Relaxed point defects in CuAgSc2O4 (R-3m)

Each is one defect in a periodic cell, named by the atoms that it adds and removes. Nearby atoms may have rearranged, and its site needn't be the most stable one. Unless it was free, the lattice is the bulk crystal's, which may come from another functional.

O in place of one Sc atom (Ag9Cu9O37Sc17, charge -2, atomic moments summing to 0.9 μB), loosely relaxed in r2SCAN+rVV10:
72
Lattice="-4.7945 -8.3043 0 4.7945 -8.3043 0 -1.5982 0.9227 11.8616" pbc="T T T"
Cu -1.459 -8.319 0.003
Cu 4.647 -8.304 0.002
O -1.605 -13.857 1.779
O -3.199 -11.084 1.819
O -0.014 -11.078 1.787
O -4.899 -8.308 1.832
O -1.507 -8.314 1.838
O 1.592 -8.299 1.79
O -0.003 -5.552 1.779
O -3.199 -5.54 1.77
O -1.599 -2.779 1.785
Sc -3.204 -7.406 2.738
Sc -0.005 -12.937 2.811
Sc 1.593 -10.16 2.804
Sc -1.605 -4.631 2.818
Sc 1.594 -4.621 2.797
Sc -0.017 -1.858 2.845
Sc -1.595 -10.163 2.864
Sc 0.01 -7.383 2.871
Sc 3.176 -7.383 2.877
O 0.022 -14.783 3.813
O -1.599 -12.018 3.838
O 1.591 -12.008 3.826
O -3.213 -9.211 3.806
O 3.177 -9.245 3.847
O -1.631 -6.474 3.819
O 1.592 -6.438 3.85
O -0.009 -3.71 3.831
O 0.017 -9.246 3.858
Ag -1.595 -12.016 5.923
Ag 0.007 -9.256 5.933
Ag -3.186 -9.238 5.877
Ag -4.778 -6.457 5.881
Ag -1.604 -6.472 5.89
Ag 1.588 -6.455 5.908
Ag -3.197 -3.709 5.916
Ag -0.004 -3.717 5.904
Ag -1.614 -0.956 5.908
O -3.012 -9.352 7.86
O -1.56 -6.465 7.921
O 1.576 -6.466 7.932
O -4.787 -6.298 7.868
O 0.007 -3.735 7.94
O -1.759 -1.042 7.888
O -1.595 -12.018 7.97
O 0.009 -9.253 7.974
O -3.185 -3.714 7.967
Sc -1.557 -13.921 8.947
Sc -1.653 -8.329 8.937
Sc 1.664 -8.329 8.95
Sc -3.222 -5.62 8.944
Sc 0.007 -11.103 8.953
Sc -3.223 -11.033 8.959
Sc 0.007 -5.555 9.048
Sc -1.557 -2.73 8.965
O 0.009 -12.941 10.019
O -1.586 -10.174 10.023
O 1.594 -10.178 10.027
O 0.003 -7.418 10.012
O -1.607 -4.628 10.006
O 1.62 -4.626 10.007
O -2.89 -7.249 10.118
O 2.906 -7.245 10.117
O 0.01 -2.149 10.133
Cu -3.152 -12.971 11.811
Cu 0.009 -12.83 11.813
Cu -1.534 -10.196 11.821
Cu 1.532 -10.206 11.822
Cu -4.803 -9.925 11.825
Cu 0.005 -7.397 11.816
Cu -1.64 -4.652 11.811
O -4.803 -8.036 11.859

O in place of one Sc atom (Ag9Cu9O37Sc17, charge -4, atomic moments summing to 1 μB), relaxed in r2SCAN+rVV10:
72
Lattice="-4.7945 -8.3043 0 4.7945 -8.3043 0 -1.5982 0.9227 11.8616" pbc="T T T"
Cu 4.635 -8.215 0.018
O -1.677 -10.228 0.328
O -1.616 -13.81 1.787
O 0.191 -11.156 1.807
O -4.797 -8.304 1.827
O 1.577 -8.3 1.792
O -1.611 -8.094 1.811
O -3.221 -5.529 1.792
O -0.003 -5.533 1.792
O 1.359 -2.872 1.814
O -1.619 -2.737 1.807
Sc -1.628 -10.151 2.375
Sc -0.024 -7.374 2.849
Sc 3.183 -7.366 2.753
Sc -1.612 -4.604 2.753
Sc -0.006 -12.901 2.854
Sc 1.581 -10.141 2.881
Sc -3.2 -7.37 2.856
Sc 1.572 -4.606 2.863
Sc -0.025 -1.839 2.88
O -1.615 -11.926 3.749
O -3.161 -9.249 3.743
O -0.034 -14.765 3.838
O -0.071 -9.245 3.762
O 1.604 -6.463 3.846
O 1.62 -12.01 3.875
O 3.184 -9.174 3.851
O -1.612 -6.405 3.859
O -0.056 -3.707 3.871
Ag -3.137 -9.263 5.808
Ag -0.034 -14.722 5.892
Ag 1.591 -11.998 5.933
Ag -1.618 -11.94 5.851
Ag -0.048 -9.233 5.855
Ag 3.154 -9.204 5.902
Ag -1.601 -6.41 5.899
Ag 1.582 -6.449 5.905
Ag -0.033 -3.701 5.913
O -3.03 -9.324 7.804
O -1.635 -11.99 7.918
O -0.003 -9.194 7.913
O -1.586 -6.411 7.919
O 1.552 -6.427 7.938
O -4.827 -6.248 7.87
O -0.022 -3.697 7.937
O -1.803 -0.998 7.875
O -3.217 -3.678 7.963
Sc -0.038 -11.045 8.902
Sc -1.698 -8.285 8.929
Sc -1.586 -13.885 8.976
Sc -3.255 -10.973 8.968
Sc 1.651 -8.284 8.985
Sc -3.264 -5.587 8.982
Sc -0.024 -5.515 9.05
Sc -1.599 -2.686 8.97
O -0.035 -12.872 10.01
O -1.582 -10.138 9.973
O 1.544 -10.142 10.02
O -0.03 -7.382 9.996
O -3.012 -7.255 10.025
O -1.635 -4.59 9.996
O 1.587 -4.577 10.002
O -0.045 -2.046 10.044
O 2.971 -7.245 10.108
Cu 0.007 -12.865 11.82
Cu 1.502 -10.16 11.832
Cu -1.464 -10.103 11.807
Cu -0.03 -7.386 11.814
Cu -3.083 -7.247 11.819
Cu -1.671 -4.652 11.812
Cu 1.587 -4.638 11.816
Cu -0.128 -1.927 11.829

Ag in place of one O atom (Ag10Cu9O35Sc18, charge +1), loosely relaxed in r2SCAN+rVV10:
72
Lattice="-4.7945 -8.3043 0 4.7945 -8.3043 0 -1.5982 0.9227 11.8616" pbc="T T T"
Cu -1.639 -13.721 0.041
Cu 3.062 -11.187 0.01
Cu 0.017 -11.088 0.03
Cu -1.757 -8.273 0.034
Cu 1.747 -8.291 0.034
Cu -3.132 -5.415 0.043
Cu -0.023 -5.45 0.041
Ag 0.035 -15.735 0.672
O -3.137 -11.059 1.808
O 0.008 -11.001 1.849
O -1.652 -2.763 1.829
O -1.617 -13.741 1.867
O -1.613 -8.213 1.86
O 1.609 -8.218 1.857
O -3.158 -5.444 1.876
O -0.003 -5.44 1.86
Sc 0.005 -1.832 2.722
Sc 0 -7.313 2.8
Sc 0.007 -12.832 2.877
Sc -1.592 -10.078 2.859
Sc 1.599 -10.077 2.867
Sc -1.594 -4.534 2.927
Sc 1.6 -4.531 2.902
Sc -3.115 -7.271 3
Sc 3.127 -7.271 2.961
O -3.272 -9.161 3.8
O 3.285 -9.152 3.784
O -0.001 -14.718 3.87
O -1.588 -11.913 3.91
O 1.592 -11.91 3.92
O 0.001 -9.146 3.874
O -1.556 -6.382 3.94
O 1.573 -6.381 3.911
O 0.01 -3.554 3.868
Ag 0.009 -14.726 5.944
Ag -3.217 -9.207 5.896
Ag -0.018 -9.203 5.937
Ag 0.006 -3.641 5.944
Ag -1.548 -0.917 5.869
Ag -1.59 -11.964 5.966
Ag 1.592 -11.964 5.972
Ag -1.578 -6.433 6.004
Ag 1.575 -6.405 5.966
O -1.603 -0.975 7.935
O -1.594 -12.032 8.018
O -3.167 -9.244 7.967
O -0.031 -9.246 7.994
O -4.779 -6.441 7.998
O 1.579 -6.442 8.008
O -3.205 -3.723 8.021
O 0.002 -3.726 8.006
O -1.6 -6.475 8.059
Sc -4.793 -8.314 8.937
Sc 1.593 -8.313 8.943
Sc -3.19 -11.09 9
Sc -0.009 -11.09 9.02
Sc -1.6 -2.797 8.997
Sc -1.6 -13.882 9.061
Sc -1.602 -8.32 9.078
Sc -3.197 -5.558 9.076
Sc -0.004 -5.556 9.083
O 3.196 -7.447 9.974
O 0.002 -1.859 10.032
O -0.008 -12.925 10.09
O -1.605 -10.179 10.071
O 1.597 -10.161 10.051
O -3.24 -7.421 10.072
O 0.034 -7.42 10.074
O -1.602 -4.61 10.088
O 1.603 -4.615 10.087
Cu -1.64 -0.333 11.531
Cu -4.686 -10.247 11.85

Ag in place of one O atom (Ag10Cu9O35Sc18, charge +3), loosely relaxed in r2SCAN+rVV10:
72
Lattice="-4.7945 -8.3043 0 4.7945 -8.3043 0 -1.5982 0.9227 11.8616" pbc="T T T"
Cu -1.635 -13.737 0.043
Cu -3.103 -11.154 0.035
Cu 3.028 -11.236 0.042
Cu 0.03 -11.097 0.035
Cu 1.795 -8.28 0.037
Cu -1.792 -8.247 0.038
Cu -3.112 -5.41 0.042
Cu -0.038 -5.45 0.036
Ag 0.062 -15.723 0.337
O -3.206 -11.074 1.842
O 0.007 -11.071 1.846
O 1.664 -8.277 1.85
O -0.006 -5.512 1.843
O -1.591 -2.786 1.848
O -1.598 -13.872 1.856
O -1.669 -8.269 1.854
O -3.181 -5.57 1.863
Sc 0.002 -7.389 2.763
Sc 1.604 -4.608 2.845
Sc 0.003 -12.899 2.886
Sc -1.592 -10.146 2.87
Sc 1.6 -10.147 2.874
Sc -1.6 -4.609 2.873
Sc 3.077 -7.308 3.049
Sc 0.001 -1.983 2.964
Sc -3.069 -7.308 3.08
O -0.001 -14.805 3.848
O -3.261 -9.211 3.832
O 0.002 -9.203 3.847
O 3.27 -9.202 3.818
O -1.603 -11.992 3.879
O 1.6 -11.992 3.891
O -1.521 -6.437 3.938
O 1.532 -6.435 3.908
O 0.009 -3.715 3.917
Ag 0.006 -14.737 5.933
Ag -3.202 -9.203 5.933
Ag -0.022 -9.194 5.925
Ag -1.557 -0.905 5.905
Ag -1.596 -11.957 5.95
Ag 1.593 -11.965 5.957
Ag -1.561 -6.431 6.011
Ag 1.563 -6.394 5.964
Ag 0.014 -3.682 5.982
O -1.597 -11.939 8.015
O -3.165 -9.176 8.003
O -0.031 -9.175 7.993
O -4.785 -6.376 7.991
O 1.586 -6.367 8.005
O -3.204 -3.64 8.015
O 0.016 -3.646 8.032
O -1.599 -0.889 7.966
O -1.591 -6.409 8.067
Sc -4.772 -8.236 8.919
Sc 1.571 -8.23 8.891
Sc -1.596 -13.781 9.007
Sc -3.188 -11.016 9.035
Sc -0.005 -11.015 9.017
Sc -1.594 -2.74 8.978
Sc -1.597 -8.246 9.092
Sc -3.191 -5.482 9.057
Sc -0.003 -5.481 9.088
O 3.193 -7.356 10.032
O -0.006 -12.853 10.089
O -1.591 -10.108 10.091
O 1.623 -10.073 10.089
O 0.055 -7.35 10.086
O -3.246 -7.341 10.084
O 1.617 -4.551 10.095
O -1.605 -4.539 10.089
O -0.023 -1.769 10.083
Cu -1.706 -0.513 11.265

Ag in place of one O atom (Ag10Cu9O35Sc18, charge -1), loosely relaxed in r2SCAN+rVV10:
72
Lattice="-4.7945 -8.3043 0 4.7945 -8.3043 0 -1.5982 0.9227 11.8616" pbc="T T T"
Cu -3.11 -11.026 0.047
Cu -1.604 -8.408 0.049
Cu 1.575 -8.263 0.029
Cu 3.155 -5.545 0.01
O -3.149 -5.391 1.735
O -1.71 -2.878 1.736
O -1.644 -13.862 1.817
O -0.085 -11.018 1.818
O -4.801 -8.289 1.801
O 1.598 -8.247 1.833
O -0.081 -5.486 1.8
O -3.127 -10.982 1.873
O -1.643 -8.406 1.877
Sc -0.138 -1.916 2.529
Sc -3.194 -7.22 2.559
Sc -0.025 -12.901 2.757
Sc 1.577 -10.125 2.783
Sc -0.019 -7.35 2.794
Sc 1.563 -4.605 2.787
Sc -1.556 -10.168 3.012
Sc 3.173 -7.36 3.033
Sc -1.621 -4.594 2.988
O 0.113 -14.696 3.672
O 3.212 -9.35 3.676
O -1.653 -6.473 3.814
O 1.475 -6.383 3.808
O -0.011 -3.625 3.807
O -1.6 -12.07 3.859
O 1.533 -11.957 3.861
O 0.057 -9.185 3.863
Ag -4.259 -8.645 4.787
Ag -1.564 -12.216 5.914
Ag 1.596 -12.002 5.913
Ag 0.215 -9.128 5.927
Ag -1.745 -6.606 5.91
Ag 1.508 -6.36 5.938
Ag 0.051 -3.486 5.904
Ag -0.435 -14.723 5.959
Ag 2.953 -8.762 6.003
Ag -2.398 -9.696 6.056
O -1.607 -12.018 7.966
O 0.021 -9.207 7.987
O -1.592 -6.49 7.993
O -3.16 -3.717 7.966
O 0.026 -3.685 7.985
O -3.164 -9.251 8.095
O -4.741 -6.459 8.113
O 1.581 -6.464 8.059
O -1.588 -0.964 8.125
Sc 0.015 -11.085 8.93
Sc -1.58 -13.867 9.017
Sc -4.77 -8.323 9.008
Sc -3.178 -5.561 9.033
Sc 0.009 -5.546 8.998
Sc -1.573 -2.78 9.023
Sc -3.191 -11.079 9.063
Sc -1.595 -8.314 9.063
Sc 1.621 -8.312 9.06
O 0.011 -12.881 10.008
O -1.538 -10.193 10.046
O 1.569 -10.199 10.013
O -1.574 -4.63 10.046
O -3.162 -7.394 10.108
O 0.003 -7.388 10.081
O 3.207 -7.38 10.064
O 1.61 -4.627 10.062
O 0.02 -1.881 10.105
Cu 0.054 -12.763 11.801
Cu 1.489 -10.288 11.803
Cu -1.609 -10.137 11.859
Cu -6.371 -7.348 11.858
Cu -1.624 -4.6 11.852

Ag in place of one O atom (Ag10Cu9O35Sc18, charge -3), loosely relaxed in r2SCAN+rVV10:
72
Lattice="-4.7945 -8.3043 0 4.7945 -8.3043 0 -1.5982 0.9227 11.8616" pbc="T T T"
Cu 0.112 -5.454 0.013
Cu 1.594 -2.791 0.038
Cu -1.643 -8.56 0.052
O -1.618 -13.942 1.746
O -3.182 -5.584 1.707
O 0.012 -11.221 1.769
O -4.743 -8.553 1.782
O 1.586 -8.464 1.757
O 0.028 -5.655 1.792
O -1.597 -2.925 1.753
O -3.18 -11.15 1.873
O -1.634 -8.563 1.855
Sc -3.194 -7.398 2.636
Sc 0.013 -13.073 2.797
Sc -1.493 -10.348 2.85
Sc 0 -7.54 2.84
Sc 3.207 -7.539 2.775
Sc -1.594 -4.761 2.822
Sc 1.606 -4.774 2.814
Sc -0.088 -2.037 2.804
Sc 1.613 -10.29 2.859
O 0.032 -14.915 3.597
O -1.64 -6.602 3.623
O 1.621 -6.614 3.739
O -1.564 -12.186 3.824
O 1.6 -12.145 3.822
O 0.062 -9.4 3.81
O 3.174 -9.38 3.779
O -0.012 -3.856 3.824
Ag -3.198 -9.526 5.113
Ag -0.655 -14.261 5.798
Ag -0.925 -5.948 5.827
Ag -1.673 -11.781 5.87
Ag -0.694 -8.727 5.884
Ag 1.606 -6.92 5.915
Ag -3.189 -4.139 5.94
Ag 0.053 -3.445 5.887
Ag -0.912 -0.427 5.894
Ag -3.193 -7.225 6.354
O -1.624 -11.929 7.938
O -3.21 -9.193 8.02
O 0.013 -9.192 7.981
O 1.591 -6.414 8.034
O -3.183 -3.704 8.021
O 0.007 -3.623 7.965
O -1.593 -0.899 8.013
O -4.727 -6.4 8.206
O -1.659 -6.381 8.197
Sc 0.005 -11.018 8.901
Sc -1.597 -13.813 8.964
Sc -3.198 -11.004 8.993
Sc -4.794 -8.273 9.021
Sc -1.596 -8.274 8.984
Sc 1.599 -8.272 8.958
Sc -0.004 -5.506 8.994
Sc -1.602 -2.719 8.96
Sc -3.194 -5.504 9.21
O -0.071 -12.788 10.025
O -1.579 -10.133 10.019
O 1.585 -10.127 10.003
O 0.023 -7.363 10.034
O 3.166 -7.353 10.049
O 1.604 -4.555 10.015
O -3.182 -7.424 10.142
O -1.536 -4.498 10.086
O -0.008 -1.832 10.08
Cu -0.088 -12.769 11.801
Cu -1.581 -10.229 11.819
Cu 0.026 -7.484 11.823
Cu 1.583 -4.59 11.814
Cu -3.194 -1.9 11.805
Cu -1.57 0.752 11.832

Ag in place of one O atom (Ag10Cu9O35Sc18, charge +2, atomic moments summing to 0.7 μB), loosely relaxed in r2SCAN+rVV10:
72
Lattice="-4.7945 -8.3043 0 4.7945 -8.3043 0 -1.5982 0.9227 11.8616" pbc="T T T"
Cu -1.595 -13.763 0.041
Cu 1.644 -13.743 0.047
Cu -3.081 -11.165 0.024
Cu 3.007 -11.248 0.033
Cu 0.028 -11.088 0.035
Cu 1.772 -8.281 0.034
Cu -1.767 -8.25 0.037
Cu -0.034 -5.451 0.042
Ag 0.056 -15.854 0.503
O -3.166 -11.088 1.835
O 1.629 -8.273 1.849
O -1.629 -2.799 1.842
O -1.604 -13.817 1.859
O 0.007 -11.053 1.85
O -1.634 -8.265 1.856
O -3.174 -5.521 1.872
O -0.006 -5.497 1.856
Sc 0.002 -7.372 2.79
Sc 0.001 -1.921 2.841
Sc 0.002 -12.883 2.888
Sc -1.592 -10.129 2.874
Sc 1.599 -10.13 2.877
Sc -1.6 -4.594 2.908
Sc 1.604 -4.594 2.879
Sc -3.106 -7.315 3.018
Sc 3.113 -7.311 2.975
O -3.267 -9.205 3.823
O 3.275 -9.193 3.802
O -0.003 -14.778 3.86
O -1.598 -11.971 3.901
O 1.594 -11.97 3.912
O 0.002 -9.194 3.868
O -1.551 -6.437 3.933
O 1.565 -6.434 3.903
O 0.009 -3.646 3.89
Ag 0.005 -14.729 5.939
Ag -3.212 -9.199 5.921
Ag -0.02 -9.193 5.936
Ag -1.552 -0.901 5.888
Ag -1.595 -11.953 5.963
Ag 1.59 -11.957 5.969
Ag -1.577 -6.432 6.002
Ag 1.576 -6.396 5.96
Ag 0.013 -3.652 5.962
O -1.593 -11.953 8.021
O -3.165 -9.185 7.993
O -0.029 -9.188 7.999
O -4.781 -6.381 7.997
O 1.585 -6.375 8.004
O -3.205 -3.651 8.024
O 0.013 -3.659 8.019
O -1.599 -0.903 7.954
O -1.594 -6.414 8.06
Sc -4.778 -8.245 8.928
Sc 1.581 -8.238 8.903
Sc -1.597 -13.8 9.038
Sc -3.187 -11.028 9.021
Sc -0.008 -11.026 9.026
Sc -1.591 -2.744 8.981
Sc -1.597 -8.253 9.084
Sc -3.19 -5.493 9.066
Sc -0.003 -5.491 9.083
O 3.196 -7.365 10.01
O -0.006 -12.866 10.092
O -1.598 -10.114 10.085
O 1.62 -10.086 10.08
O -3.241 -7.353 10.079
O 0.048 -7.358 10.076
O 1.612 -4.561 10.09
O -1.601 -4.547 10.09
O -0.011 -1.787 10.068
Cu -1.706 -0.513 11.293

Ag in place of one O atom (Ag10Cu9O35Sc18, charge -2, atomic moments summing to 0.7 μB), loosely relaxed in r2SCAN+rVV10:
72
Lattice="-4.7945 -8.3043 0 4.7945 -8.3043 0 -1.5982 0.9227 11.8616" pbc="T T T"
Cu -0.051 -11.001 0.031
Cu 1.592 -8.247 0.021
Cu -3.118 -11.026 0.054
Cu -1.59 -8.417 0.058
O -3.155 -5.379 1.725
O -1.724 -2.861 1.736
O -1.668 -13.872 1.785
O -0.136 -10.974 1.843
O -4.854 -8.262 1.778
O 1.596 -8.227 1.821
O -0.099 -5.475 1.779
O -3.143 -10.967 1.876
O -1.657 -8.401 1.88
Sc -0.137 -1.88 2.537
Sc -3.222 -7.23 2.552
Sc -0.054 -12.877 2.712
Sc 1.545 -10.11 2.77
Sc -0.036 -7.343 2.778
Sc 1.554 -4.589 2.768
Sc -1.641 -4.578 2.98
Sc -1.621 -10.129 3.147
Sc 3.168 -7.351 3.057
O 0.096 -14.656 3.653
O 3.174 -9.345 3.687
O -1.624 -12.102 3.829
O -1.669 -6.461 3.805
O 1.458 -6.369 3.8
O -0.024 -3.62 3.801
O 1.509 -11.948 3.853
O 0.071 -9.136 3.852
Ag -4.153 -8.68 4.777
Ag -0.378 -14.757 5.943
Ag -1.519 -12.254 5.922
Ag 1.561 -12.004 5.906
Ag 0.25 -9.144 5.936
Ag -1.778 -6.674 5.897
Ag 1.557 -6.372 5.927
Ag 0.122 -3.462 5.893
Ag 3.011 -8.786 5.973
Ag -2.339 -9.748 6.121
O -1.594 -12.031 8.019
O 0.037 -9.216 8.027
O -1.588 -6.502 7.985
O -3.162 -3.718 7.963
O 0.039 -3.687 7.981
O -3.173 -9.248 8.139
O -4.734 -6.472 8.121
O 1.591 -6.471 8.05
O -1.576 -0.964 8.114
Sc -1.572 -13.87 9.014
Sc 0.019 -11.088 8.957
Sc -4.766 -8.329 9.036
Sc 1.624 -8.319 9.047
Sc -3.169 -5.568 9.022
Sc 0.014 -5.553 8.977
Sc -1.563 -2.784 9.004
Sc -3.18 -11.085 9.074
Sc -1.587 -8.319 9.069
O 0.033 -12.897 10.013
O 1.595 -10.205 10.017
O -1.566 -4.634 10.028
O 1.604 -4.645 10.045
O -1.535 -10.189 10.08
O -3.149 -7.386 10.118
O 0.013 -7.383 10.075
O 3.203 -7.387 10.056
O 0.013 -1.895 10.114
Cu 0.085 -12.772 11.8
Cu 1.515 -10.281 11.806
Cu 3.147 -7.355 11.843
Cu 1.53 -4.676 11.844
Cu -1.633 -4.593 11.833

Ag in place of one O atom (Ag10Cu9O35Sc18, charge -4, atomic moments summing to 0.7 μB), loosely relaxed in r2SCAN+rVV10:
72
Lattice="-4.7945 -8.3043 0 4.7945 -8.3043 0 -1.5982 0.9227 11.8616" pbc="T T T"
Cu 0.068 -0.201 0.018
Cu -3.192 -11.053 0.054
Cu -1.663 -8.543 0.054
O -1.608 -13.952 1.733
O 1.567 -8.47 1.74
O 0.016 -5.712 1.742
O -3.215 -5.634 1.709
O -1.599 -2.911 1.747
O -0.014 -11.233 1.765
O -4.722 -8.575 1.831
O -3.186 -11.126 1.885
O -1.646 -8.556 1.864
Sc -3.195 -7.417 2.713
Sc -0.003 -13.082 2.813
Sc 1.602 -10.296 2.837
Sc 3.197 -7.549 2.756
Sc -1.598 -4.772 2.763
Sc 1.587 -4.784 2.777
Sc -1.502 -10.346 2.867
Sc -0.001 -7.546 2.852
Sc -0.102 -2.057 2.887
O 0.003 -14.92 3.62
O -1.626 -6.582 3.637
O 1.622 -6.615 3.709
O -0.018 -3.929 3.728
O -1.592 -12.193 3.814
O 1.597 -12.154 3.79
O 0.068 -9.407 3.805
O 3.127 -9.363 3.761
Ag -3.171 -9.479 5.137
Ag -0.621 -14.226 5.838
Ag -0.756 -5.808 5.807
Ag -1.798 -11.814 5.871
Ag -0.689 -8.646 5.877
Ag 1.679 -7.005 5.915
Ag -3.092 -4.093 5.919
Ag -0.092 -3.145 5.889
Ag -0.855 -0.411 5.905
Ag -3.074 -7.115 6.267
O -1.628 -11.941 7.952
O -3.21 -9.203 8.024
O 0.022 -9.195 7.982
O -3.189 -3.701 8.016
O 0.007 -3.653 8.045
O -1.602 -0.89 8.039
O 1.602 -6.431 8.067
O -4.741 -6.418 8.201
O -1.653 -6.396 8.172
Sc 0.002 -11.021 8.898
Sc -1.599 -13.823 8.983
Sc -3.21 -11.017 8.993
Sc -4.79 -8.287 9.019
Sc -1.6 -8.284 8.963
Sc 1.6 -8.281 8.988
Sc -0.003 -5.51 8.987
Sc -1.592 -2.726 8.961
Sc -3.195 -5.515 9.171
O -0.056 -12.801 10.024
O -1.578 -10.136 10.019
O 1.58 -10.144 10.01
O 0.006 -7.375 10.033
O 1.614 -4.57 10.024
O -3.178 -7.422 10.138
O 3.178 -7.362 10.091
O -1.565 -4.521 10.061
O -0.007 -1.828 10.101
Cu -3.191 -12.906 11.812
Cu -0.086 -12.828 11.802
Cu -1.6 -10.227 11.818
Cu -0.005 -7.489 11.815
Cu -1.528 -4.613 11.833
Cu -3.193 -1.906 11.806

Ag in place of one Sc atom (Ag10Cu9O36Sc17, charge -2), relaxed in r2SCAN+rVV10:
72
Lattice="-4.7945 -8.3043 0 4.7945 -8.3043 0 -1.5982 0.9227 11.8616" pbc="T T T"
Cu -1.4 -8.182 0.058
Cu 4.593 -8.188 0.054
Cu 1.592 -3.003 0.055
O -1.599 -13.836 1.796
O -0.013 -11.063 1.821
O -4.786 -8.303 1.85
O 1.598 -8.302 1.796
O -3.203 -5.543 1.802
O 0.005 -5.534 1.792
O -1.593 -2.755 1.798
O -3.193 -11.061 1.853
O -1.608 -8.307 1.855
Sc -0.002 -12.919 2.825
Sc 1.599 -10.145 2.823
Sc 0.002 -7.379 2.822
Sc 3.194 -7.378 2.825
Sc -1.601 -4.61 2.8
Sc 1.599 -4.614 2.827
Sc -1.602 -10.146 2.872
Sc -3.2 -7.376 2.862
Sc -0.004 -1.843 2.854
O 1.601 -11.995 3.838
O 1.596 -6.458 3.839
O -1.59 -6.441 3.84
O -0.011 -3.702 3.84
O -0.011 -14.758 3.853
O -1.595 -12.005 3.861
O -3.21 -9.22 3.872
O 0.013 -9.222 3.857
O 3.189 -9.22 3.85
Ag -0.005 -14.76 5.919
Ag -1.591 -11.997 5.933
Ag 1.593 -11.992 5.914
Ag -3.207 -9.223 5.934
Ag 0.003 -9.231 5.927
Ag 3.194 -9.225 5.916
Ag 1.589 -6.454 5.897
Ag -1.582 -6.445 5.898
Ag -0.003 -3.707 5.898
O -3.071 -9.297 7.936
O -1.568 -6.447 7.928
O 1.574 -6.441 7.927
O -4.792 -6.323 7.923
O 0.007 -3.719 7.928
O -1.719 -0.992 7.917
O -1.584 -11.986 7.98
O -0.001 -9.243 7.974
O -3.209 -3.684 7.963
Sc 1.634 -8.305 8.943
Sc -3.21 -5.564 8.945
Sc -1.579 -2.739 8.941
Sc -1.578 -13.871 8.951
Sc 0.005 -11.074 9.009
Sc -3.21 -11.043 8.962
Sc -1.627 -8.305 8.958
Sc 0.001 -5.536 9.057
O 0.003 -12.925 10.029
O -1.595 -10.153 10.043
O 1.604 -10.149 10.024
O 0.005 -7.396 10.004
O -1.61 -4.604 9.999
O 1.612 -4.609 10.004
Ag -4.79 -8.297 10.086
O -2.858 -7.185 10.142
O 2.865 -7.195 10.137
O -0.005 -2.22 10.137
Cu 0.002 -12.904 11.836
Cu 1.581 -10.155 11.831
Cu 0.005 -7.381 11.821
Cu -1.587 -4.612 11.818
Cu 1.594 -4.616 11.822
Cu -1.577 -10.163 11.854

Cu in place of one O atom (Ag9Cu10O35Sc18, charge +1), loosely relaxed in r2SCAN+rVV10:
72
Lattice="-4.7945 -8.3043 0 4.7945 -8.3043 0 -1.5982 0.9227 11.8616" pbc="T T T"
Cu -4.727 -8.28 0.036
Cu -1.682 -8.253 0.04
Cu 1.62 -8.285 -0.001
Cu -3.189 -5.527 0.028
O -1.561 -13.853 1.783
O 0.054 -11.108 1.777
O -3.192 -11.026 1.779
O 1.6 -8.292 1.824
O -0.031 -5.549 1.794
O -1.649 -2.805 1.78
O -4.713 -8.278 1.88
O -1.676 -8.279 1.881
O -3.191 -5.547 1.864
Sc -1.492 -10.163 2.649
Sc -0.1 -1.859 2.641
Sc 1.602 -4.65 2.701
Sc 0.001 -12.918 2.855
Sc 1.6 -10.132 2.877
Sc 0.007 -7.378 2.86
Sc 3.192 -7.377 2.859
Sc -3.193 -7.294 2.918
Sc -1.591 -4.613 2.865
O -1.634 -11.979 3.823
O -0.014 -9.245 3.819
O 3.216 -9.245 3.816
O 1.601 -6.427 3.842
O 0.045 -3.67 3.825
O -0.028 -14.726 3.896
O 1.6 -11.989 3.873
O -1.568 -6.422 3.9
Cu -3.197 -10.775 4.608
Ag -3.195 -8.741 5.781
Ag -1.408 -12.102 5.935
Ag 1.6 -11.962 5.935
Ag -0.123 -9.235 5.91
Ag 1.603 -6.431 5.921
Ag -0.184 -3.793 5.934
Ag -1.475 -0.93 5.905
Ag -0.028 -14.706 5.96
Ag -1.564 -6.406 5.962
O -1.571 -11.993 7.977
O -3.191 -9.151 7.987
O -0.006 -9.192 7.975
O -4.792 -6.42 8.006
O -1.599 -6.426 8.006
O 1.609 -6.422 7.984
O -3.196 -3.672 7.982
O -0.012 -3.681 7.975
O -1.585 -0.884 7.969
Sc -3.188 -11.018 8.916
Sc 0.004 -11.04 8.999
Sc -4.779 -8.278 9.013
Sc -1.607 -8.282 9.023
Sc 1.604 -8.273 8.983
Sc -3.196 -5.508 9.04
Sc 0.009 -5.511 9.035
Sc -1.595 -2.731 8.992
Sc -1.595 -13.816 9.052
O -1.601 -10.142 10.014
O 1.603 -10.12 10.015
O 0.015 -7.361 10.044
O -1.596 -4.574 10.028
O 1.601 -4.557 10.012
O 0.011 -1.834 10.005
O 0.006 -12.881 10.069
O 3.194 -7.363 10.073
O -3.198 -7.341 10.084
Cu -3.161 -12.898 11.821
Cu -1.548 -10.19 11.819
Cu 1.562 -10.159 11.823
Cu -4.797 -10.099 11.814
Cu -1.627 -4.6 11.836
